Relaxed structures from a DFT study of SiHCl3 adsorbed on bare Rh(111)

They can include metastable forms and reference structures, such as a clean host or a free molecule. Learned potentials proposed many of the starting structures, and made any amorphous part.

A slab (Cl3HRh64Si), relaxed in r2SCAN+rVV10 with the first 32 atoms held:
69
Lattice="10.7142 0 0 -5.3571 9.2788 0 0 0 27" pbc="T T F"
Rh 0 1.546 5
Rh 2.679 1.546 5
Rh 5.357 1.546 5
Rh 8.036 1.546 5
Rh -1.339 3.866 5
Rh 1.339 3.866 5
Rh 4.018 3.866 5
Rh 6.696 3.866 5
Rh -2.679 6.186 5
Rh 0 6.186 5
Rh 2.679 6.186 5
Rh 5.357 6.186 5
Rh -4.018 8.506 5
Rh -1.339 8.506 5
Rh 1.339 8.506 5
Rh 4.018 8.506 5
Rh 1.339 0.773 7.187
Rh 4.018 0.773 7.187
Rh 6.696 0.773 7.187
Rh 9.375 0.773 7.187
Rh 0 3.093 7.187
Rh 2.679 3.093 7.187
Rh 5.357 3.093 7.187
Rh 8.036 3.093 7.187
Rh -1.339 5.413 7.187
Rh 1.339 5.413 7.187
Rh 4.018 5.413 7.187
Rh 6.696 5.413 7.187
Rh -2.679 7.732 7.187
Rh 0 7.732 7.187
Rh 2.679 7.732 7.187
Rh 5.357 7.732 7.187
Rh 0.004 0.001 9.333
Rh 1.334 2.322 9.339
Rh 6.69 2.32 9.328
Rh -0.003 4.647 9.336
Rh 2.666 4.641 9.336
Rh 5.354 4.643 9.323
Rh 1.332 6.96 9.338
Rh 4.013 6.96 9.333
Rh -2.684 9.275 9.329
Rh -0.002 9.271 9.329
Rh 2.666 9.272 9.335
Rh -1.325 2.32 9.361
Rh 3.996 2.309 9.361
Rh -2.672 4.654 9.352
Rh -4.004 6.977 9.377
Rh -1.335 6.962 9.357
Rh 8.01 1.549 11.484
Rh -0.06 1.572 11.524
Rh 2.707 1.576 11.524
Rh 5.361 1.557 11.489
Rh -1.362 3.853 11.484
Rh 1.341 3.867 11.507
Rh 4.034 3.868 11.483
Rh 6.685 3.856 11.476
Rh 2.712 6.192 11.51
Rh 5.334 6.178 11.476
Rh -4.049 8.489 11.514
Rh 1.339 8.531 11.498
Rh 3.969 8.496 11.48
Rh -1.342 8.552 11.54
Rh -2.723 6.162 11.583
Rh 0.012 6.166 11.606
H 1.32 5.417 12.538
Cl 1.291 0.807 13.352
Si -0.895 7.281 13.351
Cl -2.656 6.273 14.101
Cl 0.056 7.838 15.079

A slab (Cl3HRh64Si), relaxed in r2SCAN+rVV10 with the first 32 atoms held:
69
Lattice="10.7142 0 0 -5.3571 9.2788 0 0 0 27" pbc="T T F"
Rh 0 1.546 5
Rh 2.679 1.546 5
Rh 5.357 1.546 5
Rh 8.036 1.546 5
Rh -1.339 3.866 5
Rh 1.339 3.866 5
Rh 4.018 3.866 5
Rh 6.696 3.866 5
Rh -2.679 6.186 5
Rh 0 6.186 5
Rh 2.679 6.186 5
Rh 5.357 6.186 5
Rh -4.018 8.506 5
Rh -1.339 8.506 5
Rh 1.339 8.506 5
Rh 4.018 8.506 5
Rh 1.339 0.773 7.187
Rh 4.018 0.773 7.187
Rh 6.696 0.773 7.187
Rh 9.375 0.773 7.187
Rh 0 3.093 7.187
Rh 2.679 3.093 7.187
Rh 5.357 3.093 7.187
Rh 8.036 3.093 7.187
Rh -1.339 5.413 7.187
Rh 1.339 5.413 7.187
Rh 4.018 5.413 7.187
Rh 6.696 5.413 7.187
Rh -2.679 7.732 7.187
Rh 0 7.732 7.187
Rh 2.679 7.732 7.187
Rh 5.357 7.732 7.187
Rh 2.669 -0.001 9.328
Rh 5.352 0.012 9.33
Rh 1.334 2.321 9.326
Rh 4.022 2.331 9.346
Rh 6.692 2.329 9.337
Rh 9.366 2.323 9.324
Rh 2.69 4.644 9.342
Rh 8.022 4.638 9.34
Rh -1.359 6.953 9.334
Rh 1.34 6.958 9.323
Rh 4.011 6.958 9.328
Rh 6.69 6.954 9.336
Rh 5.351 9.276 9.338
Rh 8.033 0.019 9.358
Rh -0.021 4.631 9.357
Rh 5.377 4.631 9.405
Rh 0.031 1.547 11.48
Rh 2.668 1.535 11.473
Rh 5.324 1.514 11.479
Rh 8.038 1.497 11.509
Rh -1.293 3.885 11.518
Rh 1.322 3.874 11.472
Rh -2.669 6.221 11.488
Rh -0.016 6.198 11.48
Rh 2.622 6.211 11.48
Rh -3.998 8.531 11.51
Rh -1.346 8.502 11.482
Rh 1.312 8.502 11.478
Rh 3.973 8.532 11.506
Rh 3.947 3.847 11.585
Rh 5.312 6.24 11.577
Rh 6.678 3.861 11.697
H 5.328 7.752 12.515
Cl 8.212 2.953 13.386
Si 5.522 4.935 13.369
Cl 3.831 3.846 14.127
Cl 6.439 5.521 15.107

A slab (Cl3HRh64Si), relaxed in r2SCAN+rVV10 with the first 32 atoms held:
69
Lattice="10.7142 0 0 -5.3571 9.2788 0 0 0 27" pbc="T T F"
Rh 0 1.546 5
Rh 2.679 1.546 5
Rh 5.357 1.546 5
Rh 8.036 1.546 5
Rh -1.339 3.866 5
Rh 1.339 3.866 5
Rh 4.018 3.866 5
Rh 6.696 3.866 5
Rh -2.679 6.186 5
Rh 0 6.186 5
Rh 2.679 6.186 5
Rh 5.357 6.186 5
Rh -4.018 8.506 5
Rh -1.339 8.506 5
Rh 1.339 8.506 5
Rh 4.018 8.506 5
Rh 1.339 0.773 7.187
Rh 4.018 0.773 7.187
Rh 6.696 0.773 7.187
Rh 9.375 0.773 7.187
Rh 0 3.093 7.187
Rh 2.679 3.093 7.187
Rh 5.357 3.093 7.187
Rh 8.036 3.093 7.187
Rh -1.339 5.413 7.187
Rh 1.339 5.413 7.187
Rh 4.018 5.413 7.187
Rh 6.696 5.413 7.187
Rh -2.679 7.732 7.187
Rh 0 7.732 7.187
Rh 2.679 7.732 7.187
Rh 5.357 7.732 7.187
Rh -1.344 2.325 9.329
Rh 1.339 2.32 9.328
Rh 4.014 2.313 9.34
Rh 6.688 2.319 9.329
Rh 2.673 4.641 9.327
Rh 5.355 4.64 9.328
Rh -2.677 4.651 9.349
Rh -0.01 4.652 9.348
Rh -4.008 6.962 9.344
Rh 1.32 6.963 9.343
Rh 4.013 6.959 9.326
Rh -5.349 9.275 9.33
Rh -2.676 9.275 9.34
Rh -0.012 9.276 9.341
Rh 2.664 9.276 9.331
Rh -1.345 6.96 9.386
Rh -0.014 1.544 11.481
Rh 8.031 1.544 11.482
Rh 2.638 1.573 11.512
Rh 5.376 1.568 11.508
Rh -1.345 3.833 11.477
Rh 6.68 3.849 11.474
Rh 1.344 3.85 11.476
Rh 4.01 3.881 11.485
Rh 2.694 6.188 11.473
Rh 5.324 6.189 11.473
Rh -4.063 8.524 11.486
Rh 1.362 8.518 11.482
Rh 4.008 8.512 11.48
Rh 0.043 6.149 11.584
Rh -2.734 6.154 11.578
Rh -1.345 8.494 11.621
H 4 0.792 12.475
Si -1.359 7.482 13.61
Cl -2.992 6.145 14.05
Cl 0.263 6.141 14.062
Cl -1.365 8.69 15.28

A slab (Cl3HRh64Si), relaxed in r2SCAN+rVV10 with the first 32 atoms held:
69
Lattice="10.7142 0 0 -5.3571 9.2788 0 0 0 27" pbc="T T F"
Rh 0 1.546 5
Rh 2.679 1.546 5
Rh 5.357 1.546 5
Rh 8.036 1.546 5
Rh -1.339 3.866 5
Rh 1.339 3.866 5
Rh 4.018 3.866 5
Rh 6.696 3.866 5
Rh -2.679 6.186 5
Rh 0 6.186 5
Rh 2.679 6.186 5
Rh 5.357 6.186 5
Rh -4.018 8.506 5
Rh -1.339 8.506 5
Rh 1.339 8.506 5
Rh 4.018 8.506 5
Rh 1.339 0.773 7.187
Rh 4.018 0.773 7.187
Rh 6.696 0.773 7.187
Rh 9.375 0.773 7.187
Rh 0 3.093 7.187
Rh 2.679 3.093 7.187
Rh 5.357 3.093 7.187
Rh 8.036 3.093 7.187
Rh -1.339 5.413 7.187
Rh 1.339 5.413 7.187
Rh 4.018 5.413 7.187
Rh 6.696 5.413 7.187
Rh -2.679 7.732 7.187
Rh 0 7.732 7.187
Rh 2.679 7.732 7.187
Rh 5.357 7.732 7.187
Rh 5.347 0.001 9.338
Rh -1.336 2.318 9.33
Rh 1.342 2.312 9.331
Rh 4.008 2.315 9.331
Rh 6.694 2.321 9.329
Rh -2.684 4.647 9.338
Rh -0.007 4.647 9.327
Rh 2.673 4.642 9.329
Rh 5.356 4.65 9.331
Rh 1.329 6.961 9.327
Rh 4.025 6.961 9.331
Rh -5.355 9.278 9.344
Rh 2.682 9.277 9.33
Rh -4.015 6.966 9.358
Rh -1.359 6.97 9.379
Rh -2.683 9.273 9.357
Rh -0.019 1.588 11.513
Rh 2.675 1.589 11.485
Rh 5.357 1.567 11.473
Rh 8.017 1.557 11.481
Rh -1.334 3.853 11.474
Rh 1.334 3.872 11.481
Rh 4.009 3.871 11.482
Rh 6.679 3.856 11.473
Rh 0.024 6.172 11.482
Rh 2.671 6.187 11.481
Rh 5.319 6.168 11.485
Rh 1.353 8.508 11.474
Rh 3.972 8.501 11.513
Rh -2.675 6.141 11.57
Rh -4.021 8.507 11.639
Rh -1.299 8.524 11.57
H 10.71 0.002 12.48
Si -3.192 8.026 13.649
Cl -2.844 5.947 14.06
Cl -1.216 8.764 14.057
Cl -4.228 8.627 15.32

A slab (Cl3HRh64Si), relaxed in r2SCAN+rVV10 with the first 32 atoms held:
69
Lattice="10.7142 0 0 -5.3571 9.2788 0 0 0 27" pbc="T T F"
Rh 0 1.546 5
Rh 2.679 1.546 5
Rh 5.357 1.546 5
Rh 8.036 1.546 5
Rh -1.339 3.866 5
Rh 1.339 3.866 5
Rh 4.018 3.866 5
Rh 6.696 3.866 5
Rh -2.679 6.186 5
Rh 0 6.186 5
Rh 2.679 6.186 5
Rh 5.357 6.186 5
Rh -4.018 8.506 5
Rh -1.339 8.506 5
Rh 1.339 8.506 5
Rh 4.018 8.506 5
Rh 1.339 0.773 7.187
Rh 4.018 0.773 7.187
Rh 6.696 0.773 7.187
Rh 9.375 0.773 7.187
Rh 0 3.093 7.187
Rh 2.679 3.093 7.187
Rh 5.357 3.093 7.187
Rh 8.036 3.093 7.187
Rh -1.339 5.413 7.187
Rh 1.339 5.413 7.187
Rh 4.018 5.413 7.187
Rh 6.696 5.413 7.187
Rh -2.679 7.732 7.187
Rh 0 7.732 7.187
Rh 2.679 7.732 7.187
Rh 5.357 7.732 7.187
Rh 2.676 0.003 9.331
Rh 10.707 0.003 9.332
Rh 1.335 2.322 9.328
Rh 4.015 2.321 9.338
Rh 9.368 2.322 9.337
Rh -0.005 4.642 9.329
Rh 2.674 4.642 9.328
Rh 5.354 4.64 9.331
Rh 8.029 4.641 9.331
Rh -1.344 6.964 9.331
Rh 1.334 6.964 9.337
Rh 4.012 6.964 9.332
Rh 6.691 6.962 9.334
Rh 5.356 0.006 9.357
Rh 8.026 0.006 9.355
Rh 6.691 2.317 9.357
Rh 0.005 1.55 11.48
Rh 2.655 1.55 11.48
Rh 5.332 1.56 11.538
Rh 8.045 1.559 11.528
Rh -1.342 3.882 11.481
Rh 1.33 3.872 11.487
Rh 4.003 3.885 11.48
Rh 6.689 3.892 11.481
Rh -2.688 6.191 11.49
Rh -0.015 6.182 11.481
Rh 2.677 6.18 11.481
Rh 5.35 6.191 11.489
Rh -4.026 8.509 11.489
Rh -1.364 8.499 11.482
Rh 1.333 8.491 11.524
Rh 4.026 8.5 11.484
Cl 5.021 1.74 14.258
Cl 8.348 1.742 14.305
Cl 1.327 8.137 14.341
Si 6.678 0.791 14.98
H 6.654 0.826 16.446

A slab (Cl3HRh64Si), relaxed in r2SCAN+rVV10 with the first 32 atoms held:
69
Lattice="10.7142 0 0 -5.3571 9.2788 0 0 0 27" pbc="T T F"
Rh 0 1.546 5
Rh 2.679 1.546 5
Rh 5.357 1.546 5
Rh 8.036 1.546 5
Rh -1.339 3.866 5
Rh 1.339 3.866 5
Rh 4.018 3.866 5
Rh 6.696 3.866 5
Rh -2.679 6.186 5
Rh 0 6.186 5
Rh 2.679 6.186 5
Rh 5.357 6.186 5
Rh -4.018 8.506 5
Rh -1.339 8.506 5
Rh 1.339 8.506 5
Rh 4.018 8.506 5
Rh 1.339 0.773 7.187
Rh 4.018 0.773 7.187
Rh 6.696 0.773 7.187
Rh 9.375 0.773 7.187
Rh 0 3.093 7.187
Rh 2.679 3.093 7.187
Rh 5.357 3.093 7.187
Rh 8.036 3.093 7.187
Rh -1.339 5.413 7.187
Rh 1.339 5.413 7.187
Rh 4.018 5.413 7.187
Rh 6.696 5.413 7.187
Rh -2.679 7.732 7.187
Rh 0 7.732 7.187
Rh 2.679 7.732 7.187
Rh 5.357 7.732 7.187
Rh 8.03 0.002 9.33
Rh -1.344 2.332 9.327
Rh 1.338 2.323 9.328
Rh 4.015 2.319 9.327
Rh 6.692 2.325 9.333
Rh -2.682 4.648 9.337
Rh 2.671 4.646 9.328
Rh 5.358 4.646 9.332
Rh -0.013 4.658 9.344
Rh -4.012 6.963 9.332
Rh 4.018 6.959 9.334
Rh -5.352 9.275 9.332
Rh -2.677 9.273 9.343
Rh -0.005 9.275 9.339
Rh -1.347 6.978 9.387
Rh 1.32 6.961 9.352
Rh -0.012 1.548 11.481
Rh 8.037 1.537 11.48
Rh 2.65 1.579 11.477
Rh 5.366 1.574 11.475
Rh -1.323 3.829 11.506
Rh 1.341 3.858 11.475
Rh 4.011 3.874 11.48
Rh 6.657 3.854 11.513
Rh 2.692 6.191 11.482
Rh 5.332 6.195 11.486
Rh -4.06 8.519 11.492
Rh 1.368 8.52 11.473
Rh 4.014 8.513 11.483
Rh -2.705 6.19 11.59
Rh 0.053 6.168 11.577
Rh -1.34 8.573 11.62
H 7.999 4.643 12.48
Si -1.911 7.095 13.505
Cl -1.258 9.149 14.011
Cl -0.083 6.099 14.073
Cl -3.151 6.772 15.118

A slab (Cl3HRh64Si), relaxed in rev-vdW-DF2 with the first 32 atoms held:
69
Lattice="10.7806 0 0 -5.3903 9.3363 0 0 0 27.1674" pbc="T T F"
Rh 0 1.556 5.031
Rh 2.696 1.556 5.031
Rh 5.39 1.556 5.031
Rh 8.086 1.556 5.031
Rh -1.347 3.89 5.031
Rh 1.347 3.89 5.031
Rh 4.043 3.89 5.031
Rh 6.737 3.89 5.031
Rh -2.696 6.224 5.031
Rh 0 6.224 5.031
Rh 2.696 6.224 5.031
Rh 5.39 6.224 5.031
Rh -4.043 8.559 5.031
Rh -1.347 8.559 5.031
Rh 1.347 8.559 5.031
Rh 4.043 8.559 5.031
Rh 1.347 0.778 7.232
Rh 4.043 0.778 7.232
Rh 6.737 0.778 7.232
Rh 9.433 0.778 7.232
Rh 0 3.112 7.232
Rh 2.696 3.112 7.232
Rh 5.39 3.112 7.232
Rh 8.086 3.112 7.232
Rh -1.347 5.447 7.232
Rh 1.347 5.447 7.232
Rh 4.043 5.447 7.232
Rh 6.738 5.447 7.232
Rh -2.696 7.78 7.232
Rh 0 7.78 7.232
Rh 2.696 7.78 7.232
Rh 5.39 7.78 7.232
Rh 2.69 0.003 9.392
Rh 5.385 0.004 9.393
Rh 8.079 0.003 9.391
Rh 10.775 0.003 9.394
Rh 1.342 2.337 9.394
Rh 4.038 2.339 9.396
Rh 6.731 2.341 9.401
Rh 9.426 2.338 9.394
Rh -0.006 4.672 9.392
Rh 2.692 4.671 9.396
Rh 5.386 4.672 9.421
Rh 8.076 4.67 9.402
Rh -1.355 7.005 9.393
Rh 1.343 7.005 9.393
Rh 4.04 7.003 9.401
Rh 6.729 7.003 9.402
Rh 5.379 1.55 11.555
Rh -0.008 1.561 11.564
Rh 2.683 1.556 11.558
Rh 8.084 1.551 11.555
Rh -1.343 3.893 11.557
Rh 1.333 3.894 11.557
Rh 4.019 3.886 11.576
Rh 6.742 3.885 11.6
Rh -2.692 6.235 11.554
Rh -0.008 6.23 11.561
Rh 2.675 6.232 11.556
Rh 5.38 6.243 11.599
Rh -4.047 8.573 11.556
Rh -1.355 8.563 11.562
Rh 1.338 8.562 11.561
Rh 4.03 8.574 11.555
Cl 7.011 3.682 14.429
Cl 5.335 6.574 14.439
Cl 3.67 3.676 14.672
Si 5.378 4.665 15.199
H 5.496 4.728 16.669

A slab (Cl3HRh64Si), relaxed in vdW-DF2 with the first 32 atoms held:
69
Lattice="11.1738 0 0 -5.5869 9.6768 0 0 0 28.1583" pbc="T T F"
Rh 0 1.612 5.215
Rh 2.794 1.612 5.215
Rh 5.587 1.612 5.215
Rh 8.381 1.612 5.215
Rh -1.396 4.032 5.215
Rh 1.396 4.032 5.215
Rh 4.19 4.032 5.215
Rh 6.983 4.032 5.215
Rh -2.794 6.451 5.215
Rh 0 6.451 5.215
Rh 2.794 6.451 5.215
Rh 5.587 6.451 5.215
Rh -4.19 8.871 5.215
Rh -1.396 8.871 5.215
Rh 1.396 8.871 5.215
Rh 4.19 8.871 5.215
Rh 1.396 0.806 7.495
Rh 4.19 0.806 7.495
Rh 6.983 0.806 7.495
Rh 9.777 0.806 7.495
Rh 0 3.226 7.495
Rh 2.794 3.226 7.495
Rh 5.587 3.226 7.495
Rh 8.381 3.226 7.495
Rh -1.396 5.645 7.495
Rh 1.396 5.645 7.495
Rh 4.19 5.645 7.495
Rh 6.983 5.645 7.495
Rh -2.794 8.064 7.495
Rh 0 8.064 7.495
Rh 2.794 8.064 7.495
Rh 5.587 8.064 7.495
Rh 2.788 0.003 9.734
Rh 5.581 0.003 9.735
Rh 8.374 0.003 9.735
Rh 11.168 0.003 9.736
Rh 1.391 2.423 9.736
Rh 4.185 2.423 9.736
Rh 6.978 2.423 9.736
Rh 9.771 2.423 9.736
Rh -0.006 4.842 9.735
Rh 2.789 4.841 9.736
Rh 5.582 4.841 9.744
Rh 8.374 4.842 9.736
Rh -1.403 7.261 9.735
Rh 1.392 7.261 9.735
Rh 4.185 7.26 9.737
Rh 6.977 7.26 9.737
Rh -0.008 1.618 11.986
Rh 2.783 1.615 11.982
Rh 5.579 1.613 11.981
Rh 8.374 1.615 11.982
Rh -1.401 4.036 11.982
Rh 1.385 4.036 11.982
Rh 4.176 4.034 11.99
Rh 6.981 4.034 11.991
Rh -2.798 6.458 11.981
Rh -0.008 6.456 11.984
Rh 2.781 6.458 11.981
Rh 5.579 6.463 11.991
Rh -4.197 8.879 11.982
Rh -1.405 8.875 11.985
Rh 1.388 8.875 11.984
Rh 4.18 8.879 11.982
Cl 3.885 3.882 15.476
Cl 7.264 3.885 15.478
Cl 5.572 6.81 15.483
Si 5.573 4.857 16.164
H 5.572 4.854 17.627

A slab (Cl3HRh64Si), relaxed in rev-vdW-DF2 with the first 32 atoms held:
69
Lattice="10.7806 0 0 -5.3903 9.3363 0 0 0 27.1674" pbc="T T F"
Rh 0 1.556 5.031
Rh 2.696 1.556 5.031
Rh 5.39 1.556 5.031
Rh 8.086 1.556 5.031
Rh -1.347 3.89 5.031
Rh 1.347 3.89 5.031
Rh 4.043 3.89 5.031
Rh 6.737 3.89 5.031
Rh -2.696 6.224 5.031
Rh 0 6.224 5.031
Rh 2.696 6.224 5.031
Rh 5.39 6.224 5.031
Rh -4.043 8.559 5.031
Rh -1.347 8.559 5.031
Rh 1.347 8.559 5.031
Rh 4.043 8.559 5.031
Rh 1.347 0.778 7.232
Rh 4.043 0.778 7.232
Rh 6.737 0.778 7.232
Rh 9.433 0.778 7.232
Rh 0 3.112 7.232
Rh 2.696 3.112 7.232
Rh 5.39 3.112 7.232
Rh 8.086 3.112 7.232
Rh -1.347 5.447 7.232
Rh 1.347 5.447 7.232
Rh 4.043 5.447 7.232
Rh 6.738 5.447 7.232
Rh -2.696 7.78 7.232
Rh 0 7.78 7.232
Rh 2.696 7.78 7.232
Rh 5.39 7.78 7.232
Rh 0.003 0.001 9.395
Rh -1.334 2.334 9.418
Rh 1.342 2.337 9.4
Rh 4.021 2.324 9.419
Rh 6.731 2.335 9.388
Rh -2.69 4.683 9.411
Rh -0.005 4.676 9.397
Rh 2.683 4.671 9.397
Rh 5.386 4.672 9.384
Rh -4.03 7.019 9.435
Rh -1.344 7.005 9.416
Rh 1.34 7.004 9.399
Rh 4.037 7.004 9.393
Rh -2.701 9.334 9.392
Rh -0.002 9.33 9.39
Rh 2.682 9.331 9.394
Rh 6.726 3.879 11.548
Rh 5.367 6.216 11.549
Rh -0.059 1.581 11.594
Rh 2.723 1.586 11.595
Rh 5.395 1.567 11.561
Rh 8.061 1.558 11.555
Rh -1.37 3.877 11.555
Rh 1.349 3.891 11.578
Rh 4.059 3.892 11.555
Rh -2.738 6.199 11.647
Rh 2.728 6.229 11.582
Rh -4.072 8.539 11.585
Rh 3.996 8.548 11.552
Rh -1.35 8.604 11.609
Rh 1.348 8.584 11.571
Rh 0.012 6.205 11.672
H 1.329 5.449 12.616
Cl 1.304 0.809 13.427
Si -0.877 7.337 13.439
Cl -2.655 6.313 14.182
Cl 0.074 7.883 15.187

A slab (Cl3HRh64Si), relaxed in vdW-DF2 with the first 32 atoms held:
69
Lattice="11.1738 0 0 -5.5869 9.6768 0 0 0 28.1583" pbc="T T F"
Rh 0 1.612 5.215
Rh 2.794 1.612 5.215
Rh 5.587 1.612 5.215
Rh 8.381 1.612 5.215
Rh -1.396 4.032 5.215
Rh 1.396 4.032 5.215
Rh 4.19 4.032 5.215
Rh 6.983 4.032 5.215
Rh -2.794 6.451 5.215
Rh 0 6.451 5.215
Rh 2.794 6.451 5.215
Rh 5.587 6.451 5.215
Rh -4.19 8.871 5.215
Rh -1.396 8.871 5.215
Rh 1.396 8.871 5.215
Rh 4.19 8.871 5.215
Rh 1.396 0.806 7.495
Rh 4.19 0.806 7.495
Rh 6.983 0.806 7.495
Rh 9.777 0.806 7.495
Rh 0 3.226 7.495
Rh 2.794 3.226 7.495
Rh 5.587 3.226 7.495
Rh 8.381 3.226 7.495
Rh -1.396 5.645 7.495
Rh 1.396 5.645 7.495
Rh 4.19 5.645 7.495
Rh 6.983 5.645 7.495
Rh -2.794 8.064 7.495
Rh 0 8.064 7.495
Rh 2.794 8.064 7.495
Rh 5.587 8.064 7.495
Rh 0.005 0.003 9.733
Rh 1.391 2.423 9.742
Rh 6.976 2.419 9.724
Rh 2.778 4.843 9.736
Rh 5.582 4.841 9.718
Rh -2.788 4.853 9.742
Rh -0.003 4.851 9.739
Rh 1.385 7.258 9.738
Rh 4.181 7.26 9.73
Rh -2.796 9.675 9.734
Rh -0.006 9.668 9.727
Rh 2.781 9.672 9.728
Rh -1.375 2.416 9.764
Rh 4.162 2.405 9.765
Rh -4.176 7.282 9.778
Rh -1.39 7.263 9.757
Rh -0.072 1.647 12.02
Rh 2.838 1.648 12.02
Rh 5.592 1.623 11.98
Rh 8.353 1.617 11.976
Rh -1.426 4.025 11.973
Rh 1.396 4.036 11.998
Rh 4.211 4.036 11.974
Rh 6.972 4.02 11.966
Rh -2.849 6.416 12.036
Rh 5.563 6.439 11.967
Rh 2.833 6.462 12.008
Rh -4.219 8.834 12.003
Rh 1.405 8.905 11.974
Rh 4.138 8.858 11.965
Rh -0.004 6.44 12.149
Rh -1.394 8.907 12.07
H 1.382 5.647 13.008
Cl 1.338 0.842 13.946
Si -0.874 7.632 13.953
Cl -2.573 6.669 14.899
Cl 0.254 8.311 15.585
